Relaxed structures: Fm-3m BaSe(100) on P63/mmc TlInS2(0001)

6 cells of BaSe(100) on 10 of TlInS2(0001), with [03-1] along [4-510]; the film is strained by +0.7% and −3.1% in the plane and +0.7% along its normal. The learned potential PET-MAD placed the film on the substrate, for up to three pairs of terminations. DFT then relaxed up to 6 Å on each side of the interface, with the rest of the substrate held and the rest of the film rigid, and the same atoms of each slab alone.

The interface (36 Ba, 30 In, 60 S, 36 Se and 30 Tl atoms), relaxed in r2SCAN+rVV10:
192
Lattice="-1.9211 -9.9822 0 11.5265 -6.6548 0 0 0 56" pbc="T T F"
Tl 1.953 -12.18 7.398
Tl 9.637 -12.18 7.398
Tl 0.032 -8.852 7.398
Tl 7.716 -8.852 7.398
Tl 5.795 -5.525 7.398
S 9.62 -14.407 9.336
S 0.015 -11.08 9.336
S 7.699 -11.08 9.336
S 5.778 -7.753 9.336
S 3.857 -4.425 9.336
S 3.827 -11.098 9.374
S 1.906 -7.77 9.374
S 9.59 -7.77 9.374
S -0.015 -4.443 9.374
S 7.669 -4.443 9.374
In 3.861 -13.297 10.794
In 7.665 -13.318 10.795
In 1.94 -9.97 10.794
In 5.744 -9.991 10.795
In 9.624 -9.97 10.794
In 3.823 -6.663 10.795
In 11.507 -6.663 10.795
In 0.019 -6.643 10.794
In 7.703 -6.643 10.794
In 1.902 -3.336 10.795
S 7.7 -15.516 12.239
S 5.779 -12.189 12.239
S 9.583 -12.211 12.235
S -0.023 -8.884 12.235
S 3.858 -8.861 12.239
S 7.662 -8.884 12.235
S 5.741 -5.557 12.235
S 1.937 -5.534 12.239
S 0.016 -2.207 12.239
S 3.82 -2.229 12.235
Tl 9.605 -14.419 14.512
Tl 3.842 -11.091 14.512
Tl 7.684 -11.091 14.512
Tl 1.921 -7.764 14.512
Tl 5.763 -7.764 14.512
Tl 9.605 -7.764 14.512
Tl 0 -4.436 14.512
Tl 3.842 -4.436 14.512
Tl 7.684 -4.437 14.512
Tl 1.921 -1.109 14.512
S 5.763 -12.201 16.785
S 9.605 -12.201 16.785
S 0 -8.873 16.785
S 3.842 -8.873 16.785
S 7.684 -8.873 16.785
S 1.921 -5.546 16.785
S 5.763 -5.546 16.785
S 9.605 -5.546 16.785
S 0 -2.218 16.785
S 3.842 -2.218 16.785
In 7.684 -13.31 18.228
In 1.921 -9.982 18.228
In 5.763 -9.982 18.228
In 9.605 -9.982 18.228
In 0 -6.655 18.228
In 3.842 -6.655 18.228
In 7.684 -6.655 18.228
In 1.921 -3.327 18.228
In 5.763 -3.327 18.228
In 0 0 18.228
S 9.605 -14.419 19.672
S 3.842 -11.091 19.672
S 7.684 -11.091 19.672
S 1.921 -7.764 19.672
S 5.763 -7.764 19.672
S 9.605 -7.764 19.672
S 0 -4.436 19.672
S 3.842 -4.436 19.672
S 7.684 -4.437 19.672
S 1.921 -1.109 19.672
Tl 5.763 -12.201 21.945
Tl 9.605 -12.201 21.945
Tl 0 -8.873 21.945
Tl 3.842 -8.873 21.945
Tl 7.684 -8.873 21.945
Tl 1.921 -5.546 21.945
Tl 5.763 -5.546 21.945
Tl 9.605 -5.546 21.945
Tl 0 -2.218 21.945
Tl 3.842 -2.218 21.945
S 3.819 -11.101 24.195
S 7.704 -11.086 24.194
S 1.899 -7.765 24.247
S 5.768 -7.771 24.188
S 9.62 -7.767 24.213
S 7.686 -4.455 24.174
S 0.002 -4.434 24.248
S 3.844 -4.438 24.235
S 9.64 -14.4 24.251
S 0.018 -11.072 24.28
In 3.866 -13.315 25.617
In 5.745 -9.998 25.649
In 9.609 -9.968 25.632
In 7.699 -6.655 25.614
In 7.665 -13.319 25.652
In 1.956 -9.971 25.663
In 3.835 -6.675 25.683
In 11.512 -6.653 25.7
In 0.024 -6.636 25.672
In 1.911 -3.335 25.704
S 5.759 -12.217 27.045
S 7.684 -15.52 27.09
S 9.579 -12.163 27.127
S 3.855 -8.885 27.09
S 7.679 -8.872 27.084
S 5.797 -5.582 27.076
S 1.931 -5.539 27.138
S -0.01 -2.207 27.134
S 3.865 -2.243 27.133
S -0.015 -8.861 27.192
Tl 9.572 -14.425 28.969
Tl 7.654 -11.131 28.956
Tl 5.776 -7.764 29.006
Tl 3.836 -4.432 28.986
Tl 1.851 -1.172 28.988
Ba 10.872 -8.91 31.979
Ba 0.658 -6.684 31.967
Ba 7.647 -14.453 32.075
Se 4.806 -12.787 32.097
Se 9.305 -11.698 32.079
Ba 1.968 -11.118 32.057
Ba 6.381 -10.009 32.148
Se -0.962 -9.457 32.074
Se 3.522 -8.329 32.089
Se 8.013 -7.26 32.087
Ba 5.159 -5.584 32.147
Se 2.226 -3.889 32.07
Se 7.69 -14.45 35.349
Ba 9.308 -11.684 35.336
Se 1.931 -11.127 35.341
Ba -0.951 -9.46 35.328
Se 10.894 -8.905 35.312
Se 0.65 -6.689 35.306
Ba 2.236 -3.911 35.333
Ba 4.81 -12.788 35.364
Se 6.411 -10.015 35.38
Ba 3.514 -8.346 35.353
Ba 8.028 -7.25 35.356
Se 5.133 -5.58 35.379
Ba 7.693 -14.452 38.668
Se 4.811 -12.788 38.668
Se 9.294 -11.679 38.668
Ba 1.93 -11.125 38.668
Ba 6.412 -10.015 38.668
Se -0.952 -9.461 38.668
Ba 10.895 -8.906 38.668
Se 3.531 -8.352 38.668
Se 8.013 -7.243 38.668
Ba 0.649 -6.688 38.668
Ba 5.131 -5.579 38.668
Se 2.25 -3.915 38.668
Se 7.693 -14.452 41.996
Ba 4.811 -12.788 41.996
Ba 9.294 -11.679 41.996
Se 1.93 -11.125 41.996
Se 6.412 -10.015 41.996
Ba -0.952 -9.461 41.996
Se 10.895 -8.906 41.996
Ba 3.531 -8.352 41.996
Ba 8.013 -7.243 41.996
Se 0.649 -6.688 41.996
Se 5.131 -5.579 41.996
Ba 2.25 -3.915 41.996
Ba 7.696 -14.452 45.326
Se 4.812 -12.784 45.322
Se 9.295 -11.675 45.322
Ba 1.933 -11.124 45.326
Ba 6.415 -10.015 45.326
Se -0.951 -9.457 45.322
Ba 10.898 -8.906 45.326
Se 3.531 -8.348 45.322
Se 8.014 -7.238 45.322
Ba 0.652 -6.688 45.326
Ba 5.134 -5.579 45.326
Se 2.251 -3.911 45.322
Se 7.695 -14.452 48.597
Ba 4.813 -12.79 48.575
Ba 9.296 -11.681 48.575
Se 1.932 -11.125 48.597
Se 6.414 -10.016 48.597
Ba -0.95 -9.463 48.575
Se 10.897 -8.907 48.597
Ba 3.532 -8.354 48.575
Ba 8.015 -7.244 48.575
Se 0.651 -6.688 48.597
Se 5.133 -5.579 48.597
Ba 2.252 -3.917 48.575

The strained slab of Fm-3m BaSe(100) alone (36 Ba and 36 Se atoms), relaxed in r2SCAN+rVV10:
72
Lattice="-1.9211 -9.9822 0 11.5265 -6.6548 0 0 0 30.24" pbc="T T F"
Ba 7.708 -14.457 6.878
Se 4.825 -12.793 6.855
Se 9.308 -11.683 6.854
Ba 1.946 -11.133 6.878
Ba 6.426 -10.021 6.877
Se -0.937 -9.466 6.854
Ba 10.909 -8.912 6.877
Se 3.546 -8.357 6.854
Se 8.026 -7.245 6.855
Ba 0.663 -6.695 6.877
Ba 5.147 -5.586 6.878
Se 2.264 -3.92 6.855
Se 7.705 -14.454 10.13
Ba 4.824 -12.792 10.127
Ba 9.308 -11.684 10.125
Se 1.941 -11.125 10.132
Se 6.424 -10.016 10.131
Ba -0.939 -9.464 10.124
Se 10.907 -8.908 10.13
Ba 3.541 -8.354 10.125
Ba 8.027 -7.248 10.127
Se 0.66 -6.69 10.13
Se 5.143 -5.579 10.131
Ba 2.261 -3.917 10.125
Ba 7.705 -14.456 13.458
Se 4.823 -12.792 13.458
Se 9.306 -11.683 13.458
Ba 1.942 -11.128 13.458
Ba 6.424 -10.019 13.458
Se -0.94 -9.465 13.458
Ba 10.907 -8.91 13.458
Se 3.543 -8.355 13.458
Se 8.025 -7.246 13.458
Ba 0.661 -6.692 13.458
Ba 5.144 -5.583 13.458
Se 2.262 -3.919 13.458
Se 7.705 -14.456 16.785
Ba 4.823 -12.792 16.785
Ba 9.306 -11.683 16.785
Se 1.942 -11.128 16.785
Se 6.424 -10.019 16.785
Ba -0.94 -9.465 16.785
Se 10.907 -8.91 16.785
Ba 3.543 -8.355 16.785
Ba 8.025 -7.246 16.785
Se 0.661 -6.692 16.785
Se 5.144 -5.583 16.785
Ba 2.262 -3.919 16.785
Ba 7.708 -14.456 20.116
Se 4.824 -12.788 20.112
Se 9.307 -11.679 20.112
Ba 1.945 -11.128 20.116
Ba 6.427 -10.019 20.116
Se -0.939 -9.46 20.112
Ba 10.91 -8.91 20.116
Se 3.543 -8.351 20.112
Se 8.026 -7.242 20.112
Ba 0.664 -6.691 20.116
Ba 5.146 -5.582 20.116
Se 2.263 -3.915 20.112
Se 7.707 -14.456 23.386
Ba 4.825 -12.794 23.365
Ba 9.308 -11.685 23.365
Se 1.944 -11.129 23.386
Se 6.426 -10.019 23.386
Ba -0.938 -9.466 23.365
Se 10.909 -8.91 23.386
Ba 3.544 -8.357 23.365
Ba 8.027 -7.248 23.365
Se 0.663 -6.692 23.386
Se 5.145 -5.583 23.386
Ba 2.264 -3.921 23.365
